Relaxed structures from a DFT study of F on O's site next to a vacancy of Ga in Ga2O3 (C2/m); on the Ga site with 4 O at a mean 1.84 Å and the O site with 3 Ga at a mean 1.91 Å

They can include metastable forms, forms that only their symmetry keeps from distorting, and reference structures, such as a clean host or a free molecule. Many lattices were held, and may come from another functional. Learned potentials proposed many of the starting structures, and made any amorphous part.

A supercell with the defect (1 F, 67 Ga and 101 O atoms, charge -1, net moment 1 μB), relaxed in HSE06:
169
Lattice="-3.3507 -4.5598 -11.2842 -1.3888 -12.1593 5.641 -10.8679 6.0797 -5.6454" pbc="T T T"
Ga -13.537 1.511 -15.25
O -13.06 -4.569 -13.5
O -13.066 -1.524 -13.488
O -13.07 1.513 -13.487
Ga -10.166 -3.008 -12.963
Ga -10.174 0.067 -12.939
O -9.203 -1.478 -12.662
O -9.198 -4.539 -12.648
Ga -13.407 -6.088 -12.367
Ga -13.412 -3.042 -12.343
Ga -13.399 0.002 -12.318
O -11.508 -6.088 -11.664
O -11.514 -3.031 -11.667
O -5.395 -4.558 -11.63
O -11.515 0.008 -11.644
O -13.559 -7.593 -10.916
O -7.442 -6.081 -10.935
O -13.555 -4.567 -10.925
O -7.448 -3.032 -10.917
O -13.57 -1.528 -10.91
Ga -11.652 -7.633 -10.301
Ga -11.66 -4.512 -10.306
Ga -11.688 -10.627 -10.206
Ga -5.559 -6.085 -10.231
Ga -5.555 -3.036 -10.23
Ga -11.686 -1.514 -10.21
Ga -11.663 1.542 -10.247
O -9.777 -7.592 -9.918
O -3.636 -6.097 -9.922
O -9.781 -4.553 -9.918
O -9.771 -1.493 -9.926
O -9.759 1.588 -9.906
Ga -8.78 -9.116 -9.629
Ga -8.788 -6.07 -9.637
Ga -8.794 -3.018 -9.629
Ga -8.799 0.052 -9.628
F -12.026 -6.075 -9.187
O -12.02 -12.15 -9.078
O -11.989 -9.068 -9.074
O -5.856 -7.619 -9.088
O -5.857 -4.557 -9.078
O -11.985 -3.075 -9.074
O -5.868 -1.513 -9.076
O -12.004 0.007 -9.078
O -12.048 3.031 -9.061
O -8.292 -9.122 -7.869
O -8.164 -6.08 -7.943
O -8.296 -3.035 -7.873
O -8.342 -0.014 -7.856
O -8.347 -12.136 -7.842
Ga -5.441 -13.682 -7.302
Ga -5.447 -10.647 -7.31
Ga -11.545 -8.952 -7.277
Ga -5.43 -7.603 -7.305
Ga -5.419 -4.56 -7.298
Ga -11.536 -3.198 -7.281
Ga -5.404 -1.507 -7.297
Ga -11.547 -0.057 -7.306
Ga -11.555 3.013 -7.303
O -4.451 -12.165 -7.008
O -10.596 -10.559 -7.035
O -4.446 -9.133 -7.018
O -4.437 -6.088 -7.02
O -4.428 -3.038 -7.022
O -10.586 -1.593 -7.033
O -10.578 1.489 -7.007
O -10.575 4.554 -7.016
O -10.502 -7.51 -6.933
O -10.502 -4.647 -6.933
Ga -8.609 -7.571 -6.754
Ga -8.608 -4.586 -6.757
Ga -8.68 -13.657 -6.685
Ga -8.694 -10.607 -6.674
Ga -2.519 -3.036 -6.678
Ga -8.681 -1.546 -6.686
Ga -8.66 1.507 -6.723
O -6.781 -13.679 -6.007
O -6.777 -10.652 -6.009
O -12.917 -9.127 -6.015
O -6.755 -7.625 -6.008
O -6.753 -4.537 -6.012
O -6.763 -1.504 -6.019
O -6.772 1.527 -6.024
O -12.887 -6.08 -5.848
Ga -10.861 -6.079 -5.64
O -8.835 -6.08 -5.436
O -8.839 -12.153 -5.277
O -8.814 -9.135 -5.266
O -2.709 -4.573 -5.268
O -8.809 -3.026 -5.273
O -2.718 -1.539 -5.277
O -8.829 -0.007 -5.29
O -8.831 3.035 -5.271
Ga -6.939 -12.154 -4.597
Ga -6.953 -9.124 -4.596
Ga -7.055 -6.082 -4.594
Ga -6.95 -3.039 -4.61
Ga -6.943 0 -4.616
Ga -6.936 3.045 -4.595
Ga -13.118 -7.575 -4.531
O -5.021 -15.196 -4.28
O -5.015 -12.159 -4.28
O -5.031 -9.127 -4.275
O -11.221 -7.503 -4.326
O -5.076 -6.077 -4.279
O -11.22 -4.659 -4.324
O -5.04 -3.037 -4.267
O -11.138 -1.597 -4.262
O -5.036 0.01 -4.268
O -11.141 1.481 -4.271
Ga -4.041 -13.679 -3.967
Ga -4.035 -10.636 -3.98
Ga -10.194 -8.969 -4.012
Ga -4.078 -7.586 -3.99
Ga -4.068 -4.57 -3.989
Ga -10.184 -3.199 -4.016
Ga -4.051 -1.516 -3.987
Ga -10.169 -0.064 -3.994
Ga -10.179 3.014 -3.975
O -7.259 -10.65 -3.426
O -7.284 -7.608 -3.434
O -7.293 -4.554 -3.442
O -7.27 -1.509 -3.443
O -7.28 1.527 -3.449
O -3.554 -13.68 -2.208
O -3.561 -10.638 -2.214
O -9.752 -9.108 -2.22
O -3.6 -7.593 -2.22
O -3.608 -4.565 -2.21
O -9.745 -3.068 -2.22
O -3.621 -1.519 -2.205
O -3.623 1.54 -2.198
O -9.632 -6.089 -2.137
Ga -6.784 -10.656 -1.656
Ga -6.82 -7.608 -1.667
Ga -6.814 -4.563 -1.684
Ga -6.808 -1.509 -1.68
O -5.782 -12.162 -1.368
O -5.826 -9.118 -1.372
O -5.842 -6.083 -1.367
O -11.969 -4.572 -1.378
O -5.846 -3.04 -1.363
Ga -3.905 -9.12 -1.051
Ga -3.923 -3.042 -1.053
Ga -3.926 0.007 -1.05
Ga -3.804 -12.158 -1.049
Ga -10.079 -7.651 -1.01
Ga -3.923 -6.086 -1.049
Ga -10.089 -4.529 -1.017
O -2.045 -9.109 -0.377
O -8.176 -7.586 -0.378
O -2.027 -6.087 -0.37
O -8.171 -4.578 -0.39
O -2.033 -3.047 -0.369
O -4.105 -10.616 0.361
O -4.088 -7.588 0.363
O -10.222 -6.068 0.393
O -4.087 -4.56 0.362
Ga -2.172 -7.631 1.027
Ga -2.187 -4.58 1.04
Ga -2.25 -10.67 1.113
O -6.42 -9.106 1.368
O -6.422 -6.073 1.361
Ga -5.432 -10.632 1.658
Ga -5.422 -7.589 1.662
O -2.574 -9.117 2.222
O -2.52 -6.102 2.194
O -2.708 -12.161 2.297
Ga -2.097 -12.172 3.996
